Relaxed structures from a DFT study of these cases:
- MoCl5 adsorbed on a full inhibitor layer of ethanol (bound by EtOH → C2H5O* + ½ H2; 6.7 per nm²) on bare W(110)
- the reaction [C2H5O]* + MoCl5 → Cl* + [C2H5O]MoCl4 at a full inhibitor layer of ethanol (bound by EtOH → C2H5O* + ½ H2; 6.7 per nm²) on bare W(110)
- the reaction MoCl5 → MoCl5* (between the inhibitors) at a full inhibitor layer of ethanol (bound by EtOH → C2H5O* + ½ H2; 6.7 per nm²) on bare W(110)
- MoCl5 adsorbed on a full inhibitor layer of ethanol (bound by EtOH → C2H5O* + ½ H2; 6.7 per nm²), less one molecule per cell, on bare W(110)
- the reaction MoCl5 → MoCl5* (between the inhibitors) at a full inhibitor layer of ethanol (bound by EtOH → C2H5O* + ½ H2; 6.7 per nm²), less one molecule per cell, on bare W(110)
- the reaction [C2H5O]* + MoCl5 → Cl* + [C2H5O]MoCl4* at a full inhibitor layer of ethanol (bound by EtOH → C2H5O* + ½ H2; 6.7 per nm²), less one molecule per cell, on bare W(110)

They can include metastable forms and reference structures, such as a clean host or a free molecule. Learned potentials proposed many of the starting structures, and made any amorphous part.

A slab (C20Cl5H50MoO10W84, net moment 2.2 μB), relaxed in r2SCAN+rVV10 with the first 42 atoms held:
170
Lattice="12.9382 0 0 -5.9863 11.47 0 0 0 27.5" pbc="T T F"
W 3.862 0.273 6
W 11.586 0.819 6
W 6.373 1.365 6
W 1.159 1.912 6
W 8.883 2.458 6
W 3.669 3.004 6
W -1.545 3.55 6
W 6.179 4.096 6
W 0.965 4.643 6
W 8.69 5.189 6
W 3.476 5.735 6
W -1.738 6.281 6
W 5.986 6.827 6
W 0.772 7.374 6
W 8.497 7.92 6
W 3.283 8.466 6
W -1.931 9.012 6
W 5.793 9.558 6
W 0.579 10.104 6
W -4.635 10.651 6
W 3.09 11.197 6
W 0 0 8.235
W 7.724 0.546 8.235
W 2.51 1.092 8.235
W 10.235 1.639 8.235
W 5.021 2.185 8.235
W -0.193 2.731 8.235
W 7.531 3.277 8.235
W 2.317 3.823 8.235
W 10.042 4.37 8.235
W 4.828 4.916 8.235
W -0.386 5.462 8.235
W 7.338 6.008 8.235
W 2.124 6.554 8.235
W -3.09 7.101 8.235
W 4.635 7.647 8.235
W -0.579 8.193 8.235
W 7.145 8.739 8.235
W 1.931 9.285 8.235
W -3.283 9.832 8.235
W 4.441 10.378 8.235
W -0.772 10.924 8.235
W 3.289 8.458 10.446
W 0.575 10.098 10.449
W 3.863 0.278 10.475
W 11.578 0.816 10.503
W 6.373 1.382 10.471
W 1.167 1.915 10.455
W 8.89 2.466 10.453
W 3.668 3.015 10.507
W -1.549 3.538 10.484
W 6.183 4.095 10.468
W 0.968 4.642 10.467
W 8.704 5.207 10.478
W 3.482 5.738 10.516
W -1.731 6.291 10.476
W 5.987 6.816 10.475
W 0.768 7.382 10.456
W 8.499 7.932 10.474
W -1.937 9.008 10.479
W 5.773 9.529 10.494
W -4.637 10.652 10.476
W 3.092 11.208 10.468
W 7.724 0.605 12.53
W 0.097 0.004 12.643
W 2.448 1.044 12.648
W -0.226 2.737 12.621
W 7.507 3.302 12.646
W 10.014 4.354 12.559
W -0.364 5.526 12.629
W 7.349 6.083 12.609
W 2.137 6.506 12.596
W -0.492 8.218 12.64
W 7.087 8.692 12.633
W 1.921 9.316 12.635
W 4.311 10.348 12.622
W 5.102 2.184 12.683
W 2.306 3.745 12.718
W 4.852 4.847 12.703
W -3.171 9.849 12.654
W -0.828 10.959 12.652
W 10.226 1.624 12.811
W -3.078 7.161 12.752
W 4.641 7.717 12.858
O 3.085 5.192 14.079
O 6.856 4.799 14.199
O 6.899 10.115 14.242
O 10.342 0.037 14.322
O 5.209 0.767 14.338
O 2.633 2.312 14.32
O 0.723 8.894 14.34
O -3.253 8.586 14.359
Cl -2.092 5.59 14.578
Cl 11.585 2.548 14.821
O 4.538 7.526 14.772
H 7.143 1.204 14.938
H 1.006 1.372 15.141
H 2.576 10.87 15.123
H -1.406 8.248 15.212
C 6.277 0.605 15.287
H 8.784 3.414 15.318
H 8.229 5.879 15.312
H 2.191 7.829 15.302
H -4.376 10.655 15.331
H 0.565 11.019 15.279
H 0.559 7.144 15.441
C 1.135 8.079 15.449
C 1.827 2.01 15.473
C 7.483 5.096 15.481
C 2.959 5.156 15.523
C -2.353 8.731 15.471
C 7.591 10.179 15.502
C 3.593 11.105 15.465
H -2.137 9.798 15.6
H 4.154 3.383 15.664
H 1.973 4.739 15.739
H 6.374 7.425 15.688
H 5.569 8.973 15.717
H 1.372 2.934 15.838
C 5.398 7.908 15.824
H 7.779 9.152 15.805
H 4.021 10.161 15.814
H 5.025 4.892 15.937
H 2.989 6.187 15.868
H 3.164 0.474 16.128
C 8.107 3.861 16.052
C 4.09 4.369 16.118
H 6.724 5.502 16.15
H 12.577 0.471 16.28
H 9.065 1.574 16.263
H 7.351 3.132 16.34
C 9.55 0.654 16.578
C 2.629 1.325 16.55
H -3.25 7.101 16.572
C 6.819 10.917 16.573
C 5.907 1.017 16.691
H 5.538 2.042 16.73
C -2.905 8.121 16.742
C 0.957 8.811 16.764
H 1.618 9.676 16.832
H 5.881 10.427 16.824
H 10.544 0.908 16.939
H 8.698 4.115 16.931
H -0.932 4.602 16.908
H -0.069 9.157 16.894
H 3.354 1.988 17.012
H 5.146 0.357 17.108
H 3.958 4.265 17.199
C 4.827 7.629 17.198
H -3.731 8.694 17.163
H 1.959 0.97 17.333
H 6.791 0.958 17.328
H 3.851 8.107 17.316
H 8.984 0.243 17.418
H 4.722 6.564 17.405
H -2.117 8.082 17.499
H -5.516 10.936 17.483
H 1.196 8.138 17.593
C -0.954 4.479 17.995
H 5.499 8.044 17.953
H 0.361 2.787 18.059
H 1.178 4.351 18.24
O 10.828 3.683 18.296
H -1.061 5.476 18.446
C 0.285 3.78 18.505
Cl 8.305 6.047 19.112
Cl 8.159 2.397 19.616
H 0.252 3.674 19.591
Mo 9.577 4.2 19.576
Cl 10.542 4.588 21.597

A slab (C18ClH45O9W84), relaxed in r2SCAN+rVV10 with the first 42 atoms held:
157
Lattice="12.9382 0 0 -5.9863 11.47 0 0 0 27.5" pbc="T T F"
W 3.862 0.273 6
W 11.586 0.819 6
W 6.373 1.365 6
W 1.159 1.912 6
W 8.883 2.458 6
W 3.669 3.004 6
W -1.545 3.55 6
W 6.179 4.096 6
W 0.965 4.643 6
W 8.69 5.189 6
W 3.476 5.735 6
W -1.738 6.281 6
W 5.986 6.827 6
W 0.772 7.374 6
W 8.497 7.92 6
W 3.283 8.466 6
W -1.931 9.012 6
W 5.793 9.558 6
W 0.579 10.104 6
W -4.635 10.651 6
W 3.09 11.197 6
W 0 0 8.235
W 7.724 0.546 8.235
W 2.51 1.092 8.235
W 10.235 1.639 8.235
W 5.021 2.185 8.235
W -0.193 2.731 8.235
W 7.531 3.277 8.235
W 2.317 3.823 8.235
W 10.042 4.37 8.235
W 4.828 4.916 8.235
W -0.386 5.462 8.235
W 7.338 6.008 8.235
W 2.124 6.554 8.235
W -3.09 7.101 8.235
W 4.635 7.647 8.235
W -0.579 8.193 8.235
W 7.145 8.739 8.235
W 1.931 9.285 8.235
W -3.283 9.832 8.235
W 4.441 10.378 8.235
W -0.772 10.924 8.235
W 0.571 10.099 10.45
W 3.858 0.275 10.486
W 11.577 0.813 10.493
W 6.375 1.379 10.463
W 1.167 1.909 10.466
W 8.895 2.478 10.462
W 3.666 3.008 10.5
W -1.552 3.538 10.471
W 6.194 4.103 10.461
W 0.967 4.649 10.452
W 8.692 5.204 10.474
W 3.487 5.744 10.502
W -1.736 6.287 10.46
W 5.992 6.828 10.47
W 0.77 7.387 10.457
W 8.5 7.915 10.493
W 3.286 8.465 10.455
W -1.933 9.01 10.48
W 5.778 9.527 10.513
W -4.641 10.645 10.482
W 3.095 11.205 10.467
W 7.728 0.594 12.521
W -0.237 2.753 12.581
W 10.114 4.41 12.6
W 4.807 4.891 12.625
W -0.34 5.513 12.593
W 2.156 6.509 12.597
W -0.509 8.18 12.643
W 1.912 9.329 12.644
W -3.183 9.836 12.647
W 4.31 10.365 12.643
W 0.077 0.006 12.654
W 2.422 1.047 12.677
W 5.101 2.209 12.655
W 7.507 3.298 12.663
W 2.28 3.762 12.725
W 7.34 6.047 12.657
W -3.062 7.094 12.712
W 7.091 8.691 12.658
W -0.831 10.964 12.657
W 10.225 1.602 12.758
W 4.634 7.713 12.88
O 3.143 5.177 14.087
O 5.028 0.816 14.312
O 7.282 4.677 14.301
O -3.217 8.471 14.327
O 0.709 8.865 14.332
O 6.941 10.102 14.277
O 10.377 0.12 14.365
O 2.442 2.375 14.367
Cl 11.043 3.118 14.636
O 4.509 7.607 14.798
H 8.483 0.559 15.005
H 0.71 1.543 15.119
H 9.043 5.207 15.235
H -1.371 8.852 15.169
H -4.288 10.758 15.215
H 6.647 1.592 15.327
H 2.103 7.717 15.32
H 0.565 11.288 15.258
C 5.968 0.736 15.394
C 1.454 2.297 15.405
H 0.917 3.253 15.445
H 3.06 10.4 15.396
C 3.365 11.453 15.354
C 8.015 4.924 15.5
C 3.173 5.117 15.534
H 0.425 7.157 15.468
C 1.067 8.047 15.457
C -2.392 8.617 15.483
C -5.199 10.194 15.466
H 4.511 3.436 15.582
H 5.306 5.019 15.666
H 8.041 9.18 15.736
H -2.075 6.511 15.781
H 6.267 7.911 15.801
H 5.149 9.271 15.75
H 8.442 2.862 15.877
H 2.272 4.599 15.859
H 3.137 6.144 15.886
C 5.203 8.187 15.87
C 4.438 4.445 15.995
H 7.554 5.791 15.992
H -2.756 9.487 16.043
H 12.515 0.304 16.312
C -2.437 7.376 16.345
C 8.007 3.714 16.403
C 7.017 10.85 16.62
C 9.752 0.474 16.73
C 5.288 0.703 16.741
H 2.557 1 16.718
H 10.224 1.456 16.675
C 2.062 1.969 16.746
H 6.993 3.456 16.715
H -3.457 7.171 16.677
C 0.932 8.824 16.752
H 1.626 9.665 16.786
H -1.418 11.352 16.79
H -0.078 9.216 16.878
H 4.769 1.635 16.954
H 2.791 2.719 17.049
H 4.456 4.383 17.088
H 6.265 10.196 17.054
H -1.806 7.507 17.227
C 4.642 7.786 17.22
H 4.444 11.255 17.228
H 8.852 0.566 17.345
H 8.609 3.908 17.295
H 3.581 8.033 17.295
H 4.77 6.72 17.413
H -5.197 11.08 17.404
H 6.041 0.543 17.518
H 1.272 1.937 17.499
H 1.15 8.168 17.599
H 5.169 8.33 18.008

A slab (C18Cl5H45MoO9W84, net moment 2 μB), relaxed in r2SCAN+rVV10 with the first 42 atoms held:
162
Lattice="12.9382 0 0 -5.9863 11.47 0 0 0 27.5" pbc="T T F"
W 3.862 0.273 6
W 11.586 0.819 6
W 6.373 1.365 6
W 1.159 1.912 6
W 8.883 2.458 6
W 3.669 3.004 6
W -1.545 3.55 6
W 6.179 4.096 6
W 0.965 4.643 6
W 8.69 5.189 6
W 3.476 5.735 6
W -1.738 6.281 6
W 5.986 6.827 6
W 0.772 7.374 6
W 8.497 7.92 6
W 3.283 8.466 6
W -1.931 9.012 6
W 5.793 9.558 6
W 0.579 10.104 6
W -4.635 10.651 6
W 3.09 11.197 6
W 0 0 8.235
W 7.724 0.546 8.235
W 2.51 1.092 8.235
W 10.235 1.639 8.235
W 5.021 2.185 8.235
W -0.193 2.731 8.235
W 7.531 3.277 8.235
W 2.317 3.823 8.235
W 10.042 4.37 8.235
W 4.828 4.916 8.235
W -0.386 5.462 8.235
W 7.338 6.008 8.235
W 2.124 6.554 8.235
W -3.09 7.101 8.235
W 4.635 7.647 8.235
W -0.579 8.193 8.235
W 7.145 8.739 8.235
W 1.931 9.285 8.235
W -3.283 9.832 8.235
W 4.441 10.378 8.235
W -0.772 10.924 8.235
W 5.994 6.829 10.44
W 3.281 8.466 10.427
W 3.858 0.279 10.5
W 11.585 0.827 10.468
W 6.371 1.377 10.473
W 1.162 1.92 10.482
W 8.891 2.487 10.466
W 3.678 3.016 10.506
W -1.532 3.564 10.461
W 6.185 4.091 10.488
W 0.974 4.657 10.469
W 8.719 5.207 10.485
W 3.496 5.755 10.483
W -1.729 6.297 10.47
W 0.775 7.38 10.478
W 8.516 7.928 10.5
W -1.932 9.017 10.495
W 5.776 9.533 10.5
W 0.563 10.106 10.463
W -4.645 10.658 10.488
W 3.087 11.2 10.461
W 7.762 0.585 12.552
W 2.429 1.066 12.608
W 10.28 1.676 12.646
W -0.218 2.73 12.589
W 10.073 4.397 12.647
W 4.866 4.953 12.598
W 7.397 6.035 12.626
W 2.209 6.556 12.563
W 7.123 8.638 12.572
W 1.942 9.355 12.638
W 4.343 10.315 12.579
W -0.841 10.955 12.642
W 0.035 0.1 12.717
W 7.511 3.225 12.656
W 2.376 3.916 12.736
W -0.357 5.502 12.66
W -2.982 7.161 12.722
W -0.479 8.156 12.677
W -3.199 9.865 12.749
W 5.102 2.241 12.792
W 4.672 7.679 12.913
O 8.359 4.617 14.024
O 7.655 9.996 14.039
O 11.005 0.128 14.076
O 3.195 2.37 14.059
O 0.488 4.031 14.075
O 5.368 0.732 14.319
O 0.806 8.83 14.317
O -3.066 8.459 14.362
O 4.649 7.585 14.808
H 7.26 0.103 14.913
H 1.724 7.083 14.969
H -1.26 8.944 15.242
C 6.412 0.708 15.307
H 9.887 2.149 15.274
H 3.439 11.095 15.286
C 10.415 0.071 15.414
H 6.769 1.729 15.445
H 5.243 5.704 15.354
C 1.23 7.987 15.389
C 3.113 2.132 15.498
C 0.089 3.83 15.473
H -0.992 3.983 15.502
C 8.599 4.881 15.45
C -2.283 8.701 15.546
H 6.359 9.467 15.538
C 7.409 9.756 15.453
H 3.416 1.095 15.642
H 9.641 4.617 15.647
H 8.491 5.962 15.557
H 0.284 2.781 15.708
H 8.017 8.891 15.723
H 2.066 2.23 15.778
C 4.788 6.601 15.806
H 3.085 8.969 15.831
H 0.233 0.37 15.943
H 0.332 7.634 15.902
C 10.317 1.447 16.003
H 3.77 4.109 16.005
H -1.952 6.622 15.995
H -2.695 9.597 16.02
H 5.032 10.878 16.03
H 5.044 2.89 16.062
H 6.632 4.301 16.082
H 1.865 4.839 16.13
H 3.779 6.323 16.14
H -4.133 11.199 16.226
H 11.292 1.827 16.31
C 3.991 3.076 16.267
H 7.885 3.059 16.34
C 2.156 8.705 16.336
C -5.195 10.963 16.28
C 7.673 4.126 16.354
C 0.814 4.753 16.411
H 0.367 5.744 16.415
C -2.316 7.526 16.491
H -0.365 10.552 16.483
C 5.938 0.117 16.613
H 6.649 7.261 16.67
H 1.688 9.604 16.736
H 9.642 1.428 16.863
H -3.324 7.338 16.867
H 5.107 0.692 17.023
C 5.615 7.088 16.974
H 2.398 8.055 17.181
H 6.749 0.154 17.345
H 3.81 2.945 17.337
H -5.46 10.795 17.325
H 0.751 4.34 17.419
H 7.835 4.459 17.381
H -1.678 7.727 17.355
H 5.209 8.018 17.379
H 5.613 6.34 17.769
Cl 10.776 4.016 18.16
Cl 0.385 2.008 18.681
Cl 4.987 11.186 18.767
Mo 10.974 1.974 19.244
Cl 8.59 1.888 19.342
Cl 11.289 2.295 21.42

A slab (C18Cl5H45MoO9W84, net moment 2 μB), relaxed in r2SCAN+rVV10 with the first 42 atoms held:
162
Lattice="12.9382 0 0 -5.9863 11.47 0 0 0 27.5" pbc="T T F"
W 3.862 0.273 6
W 11.586 0.819 6
W 6.373 1.365 6
W 1.159 1.912 6
W 8.883 2.458 6
W 3.669 3.004 6
W -1.545 3.55 6
W 6.179 4.096 6
W 0.965 4.643 6
W 8.69 5.189 6
W 3.476 5.735 6
W -1.738 6.281 6
W 5.986 6.827 6
W 0.772 7.374 6
W 8.497 7.92 6
W 3.283 8.466 6
W -1.931 9.012 6
W 5.793 9.558 6
W 0.579 10.104 6
W -4.635 10.651 6
W 3.09 11.197 6
W 0 0 8.235
W 7.724 0.546 8.235
W 2.51 1.092 8.235
W 10.235 1.639 8.235
W 5.021 2.185 8.235
W -0.193 2.731 8.235
W 7.531 3.277 8.235
W 2.317 3.823 8.235
W 10.042 4.37 8.235
W 4.828 4.916 8.235
W -0.386 5.462 8.235
W 7.338 6.008 8.235
W 2.124 6.554 8.235
W -3.09 7.101 8.235
W 4.635 7.647 8.235
W -0.579 8.193 8.235
W 7.145 8.739 8.235
W 1.931 9.285 8.235
W -3.283 9.832 8.235
W 4.441 10.378 8.235
W -0.772 10.924 8.235
W 3.283 8.469 10.433
W 3.863 0.291 10.5
W 11.585 0.819 10.472
W 6.369 1.368 10.465
W 1.162 1.919 10.48
W 8.895 2.481 10.455
W 3.675 3.028 10.5
W -1.53 3.563 10.459
W 6.182 4.091 10.485
W 0.971 4.665 10.465
W 8.709 5.197 10.475
W 3.497 5.76 10.477
W -1.726 6.31 10.478
W 6.002 6.83 10.46
W 0.785 7.388 10.469
W 8.51 7.928 10.493
W -1.919 9.028 10.51
W 5.779 9.535 10.51
W 0.56 10.093 10.483
W -4.641 10.662 10.467
W 3.086 11.19 10.464
W 2.196 6.582 12.55
W 7.773 0.592 12.555
W 2.443 1.101 12.611
W 10.277 1.654 12.637
W -0.213 2.731 12.586
W 7.513 3.219 12.633
W 10.08 4.392 12.636
W 4.869 4.965 12.589
W -3.034 7.111 12.633
W 7.155 8.623 12.601
W 4.338 10.312 12.592
W 0.062 0.079 12.729
W 2.369 3.934 12.717
W -0.35 5.508 12.652
W 7.429 6.032 12.669
W 1.892 9.363 12.665
W -3.261 9.957 12.706
W -0.809 11.038 12.656
W 5.097 2.256 12.793
W -0.509 8.134 12.754
W 4.672 7.688 12.904
O 11.155 0.139 14.024
O 3.178 2.432 14.057
O 0.444 4.033 14.081
O 8.407 4.463 14.06
O -2.292 8.494 14.056
O -5.13 9.946 14.088
O 5.317 0.787 14.364
O 0.784 8.88 14.393
O 4.591 7.624 14.806
H 7.143 0.109 15.06
H 1.558 7.07 15.065
C 6.329 0.78 15.389
H -1.112 3.952 15.43
C 1.53 8.128 15.383
H 2.557 8.49 15.362
C 10.856 0.362 15.451
H 10.354 1.333 15.519
H 6.748 1.787 15.479
C 3.103 2.327 15.503
H 8.843 3.085 15.525
C -0.024 3.844 15.457
C 8.732 4.169 15.461
H 5.402 5.863 15.461
C -2.22 8.564 15.512
C 7.565 9.785 15.512
H 6.484 9.711 15.637
H 3.008 10.773 15.61
H 0.193 2.811 15.734
H 9.701 4.629 15.663
H -1.22 8.926 15.737
H 4.436 9.746 15.746
H 3.419 1.316 15.751
H 2.055 2.444 15.776
H 3.724 4.361 15.793
H -1.795 6.478 15.824
C 5.235 6.885 15.823
H 7.996 8.823 15.803
H -2.934 9.32 15.824
H 0.837 0.414 15.901
H 5.023 3.177 15.939
H -3.513 6.895 15.865
H 11.813 0.448 15.963
H 6.225 7.325 15.991
C 4.023 10.723 16.007
H 0.303 5.845 16.104
C -2.513 7.235 16.143
C 3.971 3.363 16.158
H 6.721 4.231 16.211
H 7.595 5.769 16.32
C -4.804 10.93 16.305
H -3.714 10.951 16.282
C 7.691 4.687 16.405
C 0.606 4.839 16.383
H 1.695 4.782 16.355
H -0.752 10.829 16.579
C 5.764 0.304 16.707
C 0.982 8.268 16.783
H 3.45 6.431 16.94
H 0 7.817 16.917
H 5.078 1.035 17.135
C 4.429 6.888 17.101
H 0.935 9.319 17.069
H 3.984 10.81 17.095
H 3.823 3.339 17.241
H -2.468 7.31 17.232
H -5.133 10.861 17.344
H 6.576 0.158 17.423
H 8.004 4.446 17.421
H 0.259 4.647 17.399
H 1.661 7.771 17.479
H 4.282 7.903 17.476
H 4.95 6.314 17.871
Cl 8.787 1.759 17.991
Cl -0.069 1.98 18.354
Cl -2.282 4.414 18.453
Mo 10.73 2.103 19.167
Cl 4.832 11.241 19.603
Cl 10.511 2.669 21.316

A slab (C18H45O9W84), relaxed in r2SCAN+rVV10 with the first 42 atoms held:
156
Lattice="12.9382 0 0 -5.9863 11.47 0 0 0 25" pbc="T T F"
W 3.862 0.273 6
W 11.586 0.819 6
W 6.373 1.365 6
W 1.159 1.912 6
W 8.883 2.458 6
W 3.669 3.004 6
W -1.545 3.55 6
W 6.179 4.096 6
W 0.965 4.643 6
W 8.69 5.189 6
W 3.476 5.735 6
W -1.738 6.281 6
W 5.986 6.827 6
W 0.772 7.374 6
W 8.497 7.92 6
W 3.283 8.466 6
W -1.931 9.012 6
W 5.793 9.558 6
W 0.579 10.104 6
W -4.635 10.651 6
W 3.09 11.197 6
W 0 0 8.235
W 7.724 0.546 8.235
W 2.51 1.092 8.235
W 10.235 1.639 8.235
W 5.021 2.185 8.235
W -0.193 2.731 8.235
W 7.531 3.277 8.235
W 2.317 3.823 8.235
W 10.042 4.37 8.235
W 4.828 4.916 8.235
W -0.386 5.462 8.235
W 7.338 6.008 8.235
W 2.124 6.554 8.235
W -3.09 7.101 8.235
W 4.635 7.647 8.235
W -0.579 8.193 8.235
W 7.145 8.739 8.235
W 1.931 9.285 8.235
W -3.283 9.832 8.235
W 4.441 10.378 8.235
W -0.772 10.924 8.235
W 3.279 8.47 10.439
W 3.865 0.288 10.495
W 11.587 0.823 10.475
W 6.366 1.372 10.467
W 1.16 1.915 10.474
W 8.894 2.48 10.457
W 3.672 3.028 10.503
W -1.527 3.562 10.461
W 6.182 4.091 10.483
W 0.968 4.661 10.463
W 8.708 5.194 10.47
W 3.497 5.764 10.471
W -1.725 6.307 10.48
W 5.999 6.83 10.462
W 0.783 7.385 10.475
W 8.509 7.927 10.487
W -1.919 9.027 10.508
W 5.776 9.538 10.508
W 0.562 10.089 10.483
W -4.642 10.661 10.468
W 3.084 11.188 10.463
W 7.77 0.588 12.551
W 2.445 1.091 12.604
W 10.279 1.658 12.625
W -0.209 2.738 12.613
W 7.511 3.226 12.647
W 10.06 4.402 12.634
W 4.884 4.966 12.589
W 2.184 6.551 12.551
W -3.05 7.101 12.627
W 7.147 8.63 12.594
W 4.333 10.31 12.6
W 0.054 0.093 12.722
W 2.388 3.911 12.663
W -0.352 5.491 12.673
W 7.419 6.039 12.654
W 1.886 9.356 12.678
W -3.239 9.943 12.694
W -0.809 11.028 12.656
W 5.117 2.242 12.803
W -0.52 8.136 12.758
W 4.661 7.695 12.897
O 3.159 2.434 14.049
O 11.14 0.105 14.07
O 8.445 4.388 14.146
O -2.332 8.464 14.081
O -5.15 9.946 14.097
O 0.286 4.026 14.211
O 5.269 0.772 14.396
O 0.792 8.848 14.427
O 4.601 7.636 14.833
H 7.066 0.069 15.119
H 1.441 6.991 15.101
C 6.261 0.758 15.422
H -1.376 3.901 15.407
H 5.307 5.781 15.36
C 1.501 8.055 15.397
H 2.555 8.335 15.358
C 10.814 0.403 15.451
H 10.331 1.388 15.465
H 6.696 1.759 15.509
C 2.974 2.327 15.47
H 8.828 2.911 15.51
C -0.289 3.79 15.503
C 8.683 3.998 15.509
C -2.289 8.514 15.521
C 7.501 9.786 15.495
H 2.978 10.786 15.528
H 6.415 9.715 15.596
H 1.901 2.407 15.654
H 3.306 1.329 15.753
H -0.097 2.745 15.776
H 3.473 4.386 15.819
H 9.619 4.47 15.824
H -1.962 6.408 15.774
C 5.248 6.805 15.76
H 9.28 6.891 15.826
H -1.281 8.832 15.783
H 7.919 8.825 15.812
H -2.98 9.291 15.841
H 0.785 0.416 15.883
H 6.288 7.143 15.879
H 11.754 0.495 15.995
H 4.816 3.264 16.04
H 6.608 4.037 16.03
H 4.374 9.829 16
C -2.648 7.181 16.126
C 3.93 10.825 16.06
C 3.745 3.397 16.195
H 0.066 5.769 16.246
C -4.876 10.933 16.305
H -3.786 10.942 16.298
C 7.556 4.403 16.421
C 0.276 4.74 16.531
H 7.492 5.487 16.509
H 1.357 4.628 16.624
H -0.825 10.821 16.628
C 5.668 0.31 16.742
C 0.989 8.255 16.808
H 3.501 6.442 16.965
H -0.016 7.862 16.964
H 4.956 1.041 17.128
C 4.521 6.813 17.089
H 0.992 9.317 17.063
H 3.743 11.072 17.11
H -2.6 7.237 17.217
H 3.535 3.352 17.267
H -5.218 10.861 17.341
H 7.717 3.981 17.417
H 6.464 0.194 17.483
H -0.18 4.548 17.506
H 1.654 7.74 17.505
H 4.468 7.824 17.501
H 5.034 6.169 17.809

A slab (C18Cl5H45MoO9W84, net moment 0.9 μB), relaxed in r2SCAN+rVV10 with the first 42 atoms held:
162
Lattice="12.9382 0 0 -5.9863 11.47 0 0 0 27.5" pbc="T T F"
W 3.862 0.273 6
W 11.586 0.819 6
W 6.373 1.365 6
W 1.159 1.912 6
W 8.883 2.458 6
W 3.669 3.004 6
W -1.545 3.55 6
W 6.179 4.096 6
W 0.965 4.643 6
W 8.69 5.189 6
W 3.476 5.735 6
W -1.738 6.281 6
W 5.986 6.827 6
W 0.772 7.374 6
W 8.497 7.92 6
W 3.283 8.466 6
W -1.931 9.012 6
W 5.793 9.558 6
W 0.579 10.104 6
W -4.635 10.651 6
W 3.09 11.197 6
W 0 0 8.235
W 7.724 0.546 8.235
W 2.51 1.092 8.235
W 10.235 1.639 8.235
W 5.021 2.185 8.235
W -0.193 2.731 8.235
W 7.531 3.277 8.235
W 2.317 3.823 8.235
W 10.042 4.37 8.235
W 4.828 4.916 8.235
W -0.386 5.462 8.235
W 7.338 6.008 8.235
W 2.124 6.554 8.235
W -3.09 7.101 8.235
W 4.635 7.647 8.235
W -0.579 8.193 8.235
W 7.145 8.739 8.235
W 1.931 9.285 8.235
W -3.283 9.832 8.235
W 4.441 10.378 8.235
W -0.772 10.924 8.235
W 8.886 2.476 10.447
W 8.671 5.214 10.431
W 3.279 8.453 10.438
W 3.866 0.288 10.476
W 11.594 0.836 10.523
W 6.374 1.37 10.455
W 1.161 1.903 10.486
W 3.668 3.008 10.498
W -1.537 3.539 10.456
W 6.168 4.085 10.492
W 0.965 4.629 10.478
W 3.479 5.741 10.498
W -1.73 6.304 10.486
W 5.988 6.841 10.472
W 0.778 7.371 10.473
W 8.51 7.936 10.459
W -1.927 9.006 10.484
W 5.779 9.555 10.517
W 0.576 10.079 10.463
W -4.644 10.65 10.466
W 3.099 11.2 10.469
W 7.724 0.559 12.527
W 10.031 4.423 12.55
W 2.446 1.005 12.598
W 7.511 3.24 12.629
W 4.932 4.927 12.598
W 7.371 6.126 12.582
W 2.203 6.52 12.594
W 7.12 8.712 12.639
W -3.188 9.863 12.61
W 4.309 10.348 12.585
W -0.786 10.969 12.62
W -0.153 2.755 12.714
W 2.359 3.797 12.739
W -0.39 5.443 12.667
W -3.067 7.109 12.699
W 1.898 9.3 12.652
W 10.169 1.736 12.78
W 5.061 2.138 12.767
W -0.531 8.197 12.755
W -5.905 11.431 12.794
W 4.651 7.695 12.887
O 6.714 4.753 14.035
O 11.091 0.155 14.052
O 3.256 2.294 14.077
O -2.236 8.459 14.161
O 2.454 5.192 14.318
O 5.347 0.644 14.377
O 0.828 8.89 14.417
O 7.1 9.913 14.366
H 7.396 0.687 14.736
Cl 9.458 5.646 14.732
Mo -1.784 3.814 14.835
O 4.699 7.658 14.814
H -3.926 10.27 14.942
Cl 9.224 2.334 15.079
Cl -0.361 5.718 15.074
C 6.447 0.402 15.244
Cl 0.098 2.355 15.15
H 1.411 7.125 15.31
H 2.601 8.397 15.319
H 8.39 8.646 15.292
C -4.792 9.707 15.317
H 5.656 3.758 15.424
C 6.202 4.704 15.385
H 5.489 5.52 15.45
H 0.51 10.798 15.411
C 3.28 2.275 15.533
C 1.543 8.191 15.459
H 3.814 9.712 15.454
C 5.029 11.469 15.507
C -1.958 8.781 15.569
H -0.881 8.862 15.623
H 1.96 0.643 15.721
H 3.807 4.63 15.734
C 2.982 5.326 15.652
H 3.394 6.326 15.719
H 6.553 7.391 15.652
H -2.353 9.781 15.726
H 2.898 11.194 15.746
H 4.277 2.582 15.839
H 5.934 10.953 15.78
H 3.668 0.199 15.892
H 2.555 3.01 15.852
C 5.593 7.88 15.876
H 5.791 8.946 15.903
H 11.031 0.986 15.955
C 3.832 10.681 15.951
C 2.92 0.951 16.119
H 6.448 2.228 16.411
H 7.971 4.044 16.496
C 7.169 4.776 16.545
C 6.394 1.151 16.555
H -3.534 7.699 16.648
H 1.385 4.218 16.697
H 7.611 5.763 16.666
H -1.974 6.879 16.651
C -2.457 7.853 16.655
C 2.04 5.078 16.825
C -5.072 10.124 16.754
C 1.139 8.576 16.872
H -5.39 11.16 16.85
H 1.11 9.659 17.01
H 3.91 10.519 17.031
H 5.49 0.903 17.114
H 1.399 5.925 17.053
H 7.257 0.865 17.161
H 2.819 1.064 17.202
C 5.053 7.449 17.228
H 0.182 8.151 17.176
H 7.127 9.487 17.238
Cl -1.993 3.979 17.289
H 4.917 6.372 17.318
H -4.14 10.02 17.314
H 6.58 4.565 17.444
H 4.097 7.934 17.431
H 1.893 8.185 17.559
H -2.209 8.343 17.603
H 2.671 4.896 17.702
H 5.759 7.755 18.005
